Relaxed surfaces of GaVO4 (C2/m)

Miller indices refer to the conventional cell with roughly a = 11.9 Å, b = 3.6 Å, c = 19.3 Å, beta = 97.2°. A slab's termination, or an adsorbate's site, needn't be the most stable one. Unless it was free, the lattice is the bulk crystal's, which may come from another functional.

A (001) slab (6 Ga, 24 O and 6 V atoms), relaxed in r2SCAN:
36
Lattice="3.5922 0 0 -1.7961 5.9409 0 0 0 31.7417" pbc="T T F"
O 1.796 4.319 7.135
O 0 1.968 7.331
O 1.796 0.396 7.497
Ga 1.796 2.464 7.583
V 1.796 5.879 7.811
O 1.796 5.679 9.434
O 1.796 2.718 9.518
V 1.796 2.443 11.123
O 1.796 0.514 11.322
Ga 1.796 5.917 11.402
O 0 2.114 11.503
O 1.796 4.055 11.869
O 0 0.116 13.462
O 1.796 2.077 13.833
Ga 1.796 4.192 13.91
O 0 3.672 14.059
V 0 1.717 14.231
O 0 1.418 15.819
O 1.796 4.522 15.923
V 1.796 4.224 17.511
O 1.796 2.269 17.682
Ga 0 1.749 17.831
O 0 3.864 17.908
O 1.796 5.825 18.28
O 0 1.886 19.872
O 1.796 3.827 20.239
Ga 0 0.024 20.339
O 0 5.427 20.42
V 0 3.498 20.619
O 0 3.223 22.224
O 0 0.262 22.308
V 0 0.062 23.931
Ga 0 3.476 24.158
O 0 5.545 24.244
O 1.796 3.973 24.41
O 0 1.622 24.607

A (11-1) slab (24 Ga, 96 O and 24 V atoms), relaxed in r2SCAN with the first 58 atoms held:
144
Lattice="6.2065 0 0 2.8527 19.3726 0 0 0 28.3008" pbc="T T F"
V 2.479 2.517 11.724
O 5.683 9.543 11.699
Ga 4.129 5.366 11.821
O 2.761 0.958 12.033
O 7.807 11.634 12.049
O 4.016 3.343 12.076
V 3.635 15.476 12.122
Ga 5.301 18.316 12.225
Ga 7.457 9.419 12.259
O 5.921 5.037 12.416
O 3.856 13.897 12.415
O 7.251 7.42 12.482
O 5.186 16.28 12.481
Ga 3.651 11.898 12.638
Ga 5.806 3.001 12.671
V 1.266 5.841 12.774
O 3.3 9.683 12.847
O 7.092 17.974 12.821
O 5.494 0.986 12.864
Ga 6.979 15.951 13.076
O 5.425 11.774 13.197
V 8.629 18.8 13.173
O 1.616 3.136 13.268
O 6.868 13.955 13.327
O 3.115 5.693 13.36
V 6.945 12.352 13.579
O 2.802 16.104 13.674
O 4.291 18.691 13.759
O 7.39 9.742 14.088
O 2.677 12.061 14.213
O 5.777 3.112 14.542
O 1.059 5.699 14.627
V 3.123 9.451 14.722
O 6.953 16.11 14.94
O 3.2 7.848 14.974
O 8.452 18.667 15.033
V 1.439 3.003 15.128
O 4.643 10.029 15.103
Ga 3.089 5.852 15.225
O 1.721 1.444 15.437
O 2.976 3.829 15.48
O 6.767 12.121 15.453
V 2.596 15.962 15.526
Ga 4.262 18.802 15.629
Ga 6.417 9.905 15.663
O 4.882 5.523 15.82
O 2.817 14.383 15.819
O 6.212 7.906 15.886
O 4.147 16.766 15.885
Ga 2.611 12.385 16.042
Ga 4.767 3.487 16.075
V 6.432 6.328 16.178
O 6.052 18.46 16.225
O 4.454 1.472 16.268
O 2.261 10.169 16.251
Ga 5.939 16.437 16.479
O 4.385 12.26 16.601
V 7.589 19.286 16.577
O 5.291 6.528 7.629
O 3.588 8.866 7.584
O 1.86 2.242 7.683
O 6.609 9.02 7.928
O 3.102 4.75 7.958
V 5.098 8.158 8.103
O 2.972 15.362 8.05
O 3.726 0.321 8.204
O 5.015 2.899 8.194
V 3.388 1.974 8.347
O 4.358 17.658 8.354
Ga 5.028 4.872 8.456
O 4.958 13.649 8.643
O 6.279 16.015 8.612
Ga 2.082 8.809 8.717
O 2.902 11.465 8.674
V 4.526 15.285 8.718
Ga 6.288 17.948 8.879
O 6.861 4.463 8.989
O 1.909 6.928 9.009
Ga 0.494 2.516 9.083
O 0.336 0.583 9.296
V 2.24 5.342 9.297
Ga 4.695 11.943 9.31
O 8.114 17.542 9.407
O 6.462 11.391 9.536
Ga 7.891 15.536 9.505
O 4.741 8.204 9.738
V 3.479 18.38 9.684
O 7.913 13.59 9.833
O 2.993 2.394 9.925
O 4.135 5.344 10.002
V 1.844 11.951 10.002
O 4.113 15.579 10.316
O 5.346 18.331 10.401
O 2.352 9.231 10.556
O 3.745 11.746 10.841
O 0.679 2.622 11.023
O 2.073 5.178 11.235
V 4.203 8.815 11.42
O 8.052 15.657 11.426
O 3.277 18.216 11.615
O 4.331 7.337 12.04
O 5.737 14.466 16.261
O 0.584 3.587 16.686
O 2.016 6.147 16.874
V 5.865 12.989 16.881
O 7.995 16.625 17.065
O 3.182 19.181 17.278
O 6.323 10.057 17.46
O 7.716 12.572 17.745
O 4.722 3.472 17.9
O 5.955 6.225 17.984
V 2.018 9.852 18.299
O 5.933 16.46 18.299
O 4.222 0.036 18.376
O 2.154 8.213 18.468
V 6.589 3.424 18.617
O 5.327 13.599 18.563
Ga 2.177 6.267 18.796
O 3.606 10.412 18.765
O 1.954 4.261 18.894
O 0.673 1.847 19.005
Ga 5.373 9.86 18.99
V 7.827 16.461 19.004
Ga 3.368 19.287 19.218
O 8.159 14.875 19.292
O 3.206 17.341 19.312
Ga 3.78 3.855 19.422
V 5.542 6.518 19.583
O 7.166 10.338 19.627
Ga 7.986 12.995 19.583
O 3.789 5.788 19.688
O 5.11 8.154 19.657
Ga 5.04 16.931 19.845
O 5.71 4.145 19.946
V 3.827 0.456 19.954
O 3.489 2.109 20.097
O 5.053 18.904 20.107
V 4.97 13.645 20.198
O 7.096 6.441 20.251
O 6.966 17.053 20.342
O 3.459 12.784 20.373
O 5.355 0.188 20.618
O 6.48 12.937 20.717
O 4.777 15.275 20.672

A (20-1) slab (12 Ga, 48 O and 12 V atoms), relaxed in r2SCAN:
72
Lattice="3.5922 0 0 1.7961 19.499 0 0 0 26.3383" pbc="T T F"
O 3.592 8.764 7.514
O 3.592 6.149 7.798
O 3.592 2.55 7.967
Ga 3.592 4.399 8.414
O 1.796 19.364 8.355
O 1.796 15.676 8.452
V 3.592 7.656 8.629
O 1.796 4.426 8.914
Ga 1.796 17.533 8.934
O 1.796 13.031 8.979
V 3.592 1.336 9.155
O 1.796 7.657 9.234
O 3.592 17.596 9.37
O 3.592 10.842 9.542
Ga 1.796 11.24 9.48
O 1.796 1.555 9.669
V 1.796 14.542 9.714
O 3.592 14.776 10.223
O 3.592 4.036 10.431
V 1.796 4.309 10.803
O 3.592 8.229 10.855
O 1.796 16.912 10.859
O 3.592 1.119 11.15
Ga 1.796 7.758 11.185
O 1.796 10.236 11.182
V 3.592 17.205 11.299
O 1.796 5.825 11.384
Ga 1.796 1.214 11.714
V 3.592 10.452 11.745
O 1.796 14.086 11.667
O 3.592 18.696 11.897
O 3.592 12.057 12.103
O 1.796 3.198 12.171
Ga 3.592 14.096 12.226
O 3.592 16.111 12.666
O 1.796 7.675 13.133
O 3.592 9.677 13.205
O 1.796 1.241 13.672
Ga 1.796 3.257 14.112
O 1.796 5.295 14.235
O 3.592 14.154 14.167
O 3.592 18.155 14.441
V 1.796 6.901 14.593
Ga 3.592 16.138 14.625
O 3.592 3.266 14.672
V 1.796 0.147 15.039
O 3.592 11.527 14.954
O 3.592 7.116 15.156
Ga 3.592 9.594 15.154
O 1.796 16.233 15.189
O 3.592 0.44 15.48
O 1.796 9.123 15.483
V 3.592 13.043 15.535
O 1.796 13.316 15.907
O 1.796 2.576 16.116
V 3.592 2.81 16.624
O 3.592 15.798 16.669
O 1.796 6.51 16.797
Ga 3.592 6.112 16.858
O 3.592 19.255 16.968
O 3.592 9.696 17.104
V 1.796 16.016 17.184
O 3.592 4.321 17.36
O 3.592 12.926 17.425
Ga 1.796 19.319 17.405
V 1.796 9.696 17.709
O 3.592 1.676 17.887
Ga 1.796 12.953 17.924
O 1.796 17.487 17.984
O 1.796 14.803 18.372
O 1.796 11.203 18.54
O 1.796 8.588 18.825

A (110) slab (24 Ga, 96 O and 24 V atoms), relaxed in r2SCAN with the first 58 atoms held:
144
Lattice="6.2065 0 0 -2.3143 19.1908 0 0 0 28.7439" pbc="T T F"
O 1.297 10.497 11.871
O 1.059 15.059 11.965
Ga 1.174 17.108 12.075
V 3.518 1.523 12.215
O 3.139 4.266 12.2
O 1.486 19.125 12.243
V 2.817 10.999 12.349
O 3.263 8.34 12.387
O 2.74 12.621 12.385
Ga 2.851 14.63 12.492
O 2.964 16.666 12.6
O 5.055 2.274 12.708
Ga 5.168 4.31 12.816
O 5.279 6.319 12.923
O 4.757 10.6 12.921
V 5.202 7.941 12.959
O -1.325 14.674 13.107
V -1.705 17.417 13.093
O -1.987 19.006 13.065
Ga 0.639 1.832 13.233
O 0.754 3.881 13.343
O 0.516 8.443 13.437
O 0.163 17.206 13.65
O 2.656 1.858 13.844
V 2.305 4.609 13.838
O 2.084 6.215 13.83
Ga 2.29 8.221 13.966
O 2.64 10.439 14.152
O 4.154 4.359 14.389
O 2.826 14.456 14.355
O 4.34 8.376 14.591
Ga 4.69 10.594 14.778
O -1.311 12.6 14.914
V -1.532 14.206 14.905
O -1.882 16.956 14.9
O 0.61 1.609 15.094
O 0.258 10.372 15.307
O 0.019 14.934 15.401
Ga 0.134 16.983 15.511
O 2.099 4.14 15.637
V 2.479 1.398 15.651
O 0.447 19 15.679
O 2.224 8.215 15.823
V 1.778 10.873 15.785
O 1.701 12.496 15.821
Ga 1.812 14.504 15.928
O 1.925 16.541 16.036
O 4.016 2.149 16.144
Ga 4.129 4.185 16.252
O 4.24 6.194 16.359
V 4.163 7.816 16.395
O 3.717 10.475 16.357
O 3.841 14.549 16.544
V 3.462 17.291 16.529
O 3.18 18.88 16.501
Ga 5.806 1.706 16.669
O -0.285 3.755 16.779
O -0.524 8.317 16.873
O -1.038 11.114 7.334
O -1.117 14.947 7.456
O 0.917 13.192 7.789
O 2.45 10.79 8.033
Ga 0.706 11.382 8.143
V 0.426 14.766 8.142
O 2.968 2.039 8.211
O 2.18 15.51 8.158
O 0.25 17.166 8.159
O 2.481 19.178 8.323
V 4.035 11.262 8.625
Ga 2.195 17.353 8.733
V 4.485 1.583 8.801
O -0.121 2.568 8.813
O 4.198 4.582 8.876
O 4.594 8.547 8.919
O 3.814 12.89 8.857
Ga 3.803 14.857 8.915
O 4.02 16.869 9.184
O 0.099 6.336 9.298
Ga -0.102 4.454 9.444
O 1.413 0.095 9.471
O 1.44 8.682 9.529
Ga 1.583 2.052 9.603
V -0.131 7.966 9.604
O -0.353 11.031 9.594
V -0.623 17.658 9.582
O 1.743 4.023 9.829
O -0.033 14.749 9.753
V 3.333 4.873 10.309
O 1.235 17.478 10.289
O 4.095 1.668 10.421
O 3.094 6.51 10.374
Ga 3.159 8.511 10.388
O 3.627 10.468 10.627
O 3.914 14.625 10.835
O 5.164 4.495 11.004
O -0.651 8.466 11.22
Ga -0.489 10.739 11.372
O 1.744 1.796 11.524
V -0.516 14.338 11.546
O -0.841 17.131 11.468
O -0.286 12.747 11.619
O 1.059 6.068 17.125
V 1.289 4.477 17.198
O -0.971 17.019 17.22
O 1.615 1.683 17.276
Ga 1.263 8.076 17.372
O 1.424 10.348 17.524
O 1.816 14.32 17.74
O 3.066 4.19 17.909
O 3.353 8.346 18.117
O 2.885 17.147 18.323
Ga 3.821 10.304 18.356
O 3.886 12.304 18.37
V 3.647 13.942 18.435
O 5.745 1.336 18.455
O -0.97 14.791 18.915
O 0.806 4.066 18.991
O 1.127 7.784 19.15
V 0.904 10.848 19.14
Ga -0.81 16.763 19.141
V 1.397 1.157 19.162
O -0.666 10.132 19.215
Ga 0.876 14.36 19.3
O -0.64 18.72 19.273
O 0.675 12.479 19.446
O 2.96 1.946 19.559
Ga 3.177 3.957 19.829
O 2.386 10.268 19.825
O 3.166 5.925 19.887
O 2.782 14.232 19.868
O 0.894 16.247 19.931
V 2.495 17.232 19.943
Ga 4.785 1.461 20.011
V 2.945 7.553 20.119
O 2.185 18.827 20.421
O 4.013 16.776 20.533
O 0.524 1.648 20.584
O 4.8 3.304 20.586
V 0.348 4.049 20.602
Ga 0.068 7.433 20.601
O 4.53 8.025 20.711
O -0.144 5.623 20.955
O 1.89 3.868 21.288
O 1.811 7.701 21.409

A (11-2) slab (24 Ga, 96 O and 24 V atoms), relaxed in r2SCAN with the first 82 atoms held:
144
Lattice="6.2065 0 0 1.8131 20.1484 0 0 0 30.6559" pbc="T T F"
O 3.2 9.312 11.746
O 1.059 7.136 11.768
Ga 5.939 18.032 11.779
O 1.438 0.7 11.989
Ga 2.611 13.964 12.032
O 5.777 4.571 12.121
Ga 6.417 11.456 12.078
Ga 3.089 7.388 12.331
O 1.762 18.284 12.343
O 5.828 16.107 12.364
O 6.212 9.524 12.635
O 2.261 11.815 12.613
O 4.385 13.936 12.605
V 1.439 4.563 12.717
O 2.976 5.436 12.924
V 5.905 14.57 12.883
O 4.882 7.163 12.973
O 5.599 0.892 13.249
V 6.432 8.017 13.19
O 1.721 3.079 13.285
Ga 4.767 5.2 13.568
O 1.638 14.39 13.557
O 5.913 18.504 13.59
Ga 1.409 1.125 13.815
O 2.075 7.97 13.793
O 6.351 12.084 13.826
O 4.454 3.247 14.098
O 0.577 5.434 14.134
V 7.763 18.457 14.193
O 3.107 19.31 14.41
O 3.2 0.889 14.459
V 2.084 11.904 14.5
V 4.737 1.762 14.666
O 1.777 16.95 14.748
O 3.604 12.538 14.778
O 5.728 14.658 14.77
O 6.226 8.19 15.04
O 2.161 10.367 15.019
Ga 4.899 19.086 15.052
O 0.399 1.754 15.262
Ga 1.571 15.018 15.305
O 4.738 5.625 15.394
Ga 5.378 12.51 15.351
Ga 2.05 8.442 15.604
O 4.789 17.161 15.637
O 6.929 19.338 15.616
O 5.172 10.578 15.908
O 1.221 12.869 15.886
O 3.345 14.99 15.878
V 6.606 5.617 15.99
O 1.937 6.491 16.197
O 3.842 8.218 16.245
V 4.866 15.624 16.156
O 4.559 1.946 16.522
V 5.393 9.071 16.463
O 0.682 4.133 16.557
Ga 3.727 6.254 16.841
O 6.805 15.444 16.83
O 4.874 19.558 16.863
Ga 0.37 2.18 17.087
O 1.036 9.024 17.066
O 5.311 13.138 17.099
O 3.415 4.301 17.371
O 5.744 6.488 17.407
V 6.723 19.511 17.466
O 0.255 0.216 17.683
O 2.16 1.943 17.732
V 7.251 12.958 17.773
V 3.697 2.817 17.939
O 4.688 15.713 18.043
O 6.944 18.004 18.021
O 2.564 13.592 18.051
O 5.187 9.244 18.313
O 1.121 11.421 18.292
Ga 3.86 20.14 18.325
O 5.565 2.809 18.535
Ga 4.338 13.564 18.624
Ga 6.738 16.072 18.578
O 3.698 6.679 18.667
O 4.077 0.244 18.888
Ga 1.01 9.496 18.877
O 3.749 18.216 18.91
O 2.779 10.088 7.437
O 5.862 10.312 7.672
O 4.473 7.836 8.029
V 4.325 9.543 8.065
O 1.682 3.44 8.187
O 2.248 6.208 8.53
Ga 1.277 10.143 8.534
Ga 4.157 6.332 9.092
O 1.027 8.44 9.307
O 4.131 4.33 9.369
V 2.579 3.355 9.486
O 5.988 5.952 9.613
O 4.06 10.008 9.623
O 2.884 1.718 9.8
V 1.362 6.89 9.788
O 7.74 17.452 9.87
O 2.401 20.119 9.973
O 1.641 11.055 10.174
Ga 5.778 4.154 10.336
Ga 2.482 0.075 10.598
O 5.618 2.244 10.64
O 3.186 6.918 10.559
O 1.55 4.172 10.771
O 4.255 18.202 10.845
V 2.628 17.344 11.03
V 3.209 10.788 11.143
O 6.127 19.844 11.066
V 5.886 0.699 11.204
O 2.863 15.707 11.32
O 4.695 11.618 11.386
O 6.854 13.596 11.57
O 6.302 13.931 19.086
O 4.087 11.821 19.336
O 2.254 15.91 19.27
V 5.456 6.681 19.452
V 3.74 16.74 19.513
O 0.822 7.684 19.59
V 4.321 10.184 19.626
O 2.694 9.325 19.811
O 3.586 3.207 19.885
O 5.724 5.135 20.015
O 1.95 0.462 20.097
Ga 2.655 7.304 20.058
Ga 5.565 3.226 20.32
O 5.308 16.473 20.482
O 4.548 7.409 20.683
O 5.416 10.076 20.786
V 3.774 0.489 20.868
O 2.252 5.661 20.856
O 5.355 1.427 21.043
O 2.889 17.52 21.033
V 2.557 4.024 21.17
O 1.005 3.05 21.287
O 5.923 19.087 21.348
Ga 0.979 1.047 21.564
O 2.888 1.172 22.126
Ga 5.672 17.385 22.121
O 3.454 3.939 22.469
V 2.624 17.985 22.591
O 2.476 19.692 22.627
O 7.294 17.216 22.984
O 4.171 17.44 23.219
